Computed properties of LaAuCdAs2 (P3m1)

This crystal was derived from LaCuCdAs2 (P3m1; itself a constructed crystal) by replacing Cu by Au.

r2SCAN: meta-GGA DFT (our DFT code), gave the structure
PBEsol: plane-wave DFT (our DFT code), relaxed for itself
PET-OMAD-S: machine-learned potential, relaxed for itself
HSE06: hybrid DFT (our DFT code), relaxed for itself

Computing times, on virtual CPUs of a shared AMD EPYC server
Method | k-points | One run
r2SCAN (our DFT code) | 10×10×5 | 75 s on 1 CPU
PBEsol (our DFT code) | 10×10×5 | 30 s on 1 CPU
rSCAN (GPAW) | 10×10×5 | not given
HSE06 (our DFT code) | 10×10×5 | 53 s on 8 CPUs
PET-OMAD-S | n/a | under 1 s on 1 CPU
One run is the wall time to compute the 5-atom cell from scratch, at fixed geometry with those k-points, plus any analysis of its bands, orbitals and charges, which differs between methods.

The density of states is a broadened average over interpolated bands, and can be 20% or more from the value at the Fermi level itself.

The crystal is trigonal (P3m1). Its primitive cell in POSCAR format:
LaAuCdAs2
1.0
4.422 0 0
-2.211 3.8296 0
0 0 7.3008
Au As Cd La
1 2 1 1
Direct
0.3333 0.6667 0.289
0.3333 0.6667 0.7573
0.6667 0.3333 0.2464
0.6667 0.3333 0.6154
0 0 0.9989

Property | r2SCAN | PBEsol | PET-OMAD-S | HSE06
Formation energy (eV/atom) | −0.839 | −0.689 | −0.688 | −0.836
Volume per atom (Å³) | 24.73 | 23.42 | 23.75 | 24.45
Bulk modulus (GPa) | 50 | n/a | n/a | 49
Density of states at E_F (states/eV per atom) | 0.03 | 0.03 | n/a | n/a
Shear modulus (GPa) | 15 | n/a | n/a | 18
Highest phonon at Γ (cm⁻¹) | n/a | 177 | 177 | 174

It has no band gap in r2SCAN. VdW-DF2 in the program VASP disagrees on the volume per atom, giving 28.64 Å³.

At 0 K, PBEsol finds almost no stiffness against one strain, though vdW-DF2 in the program VASP finds no imaginary vibration at the zone centre.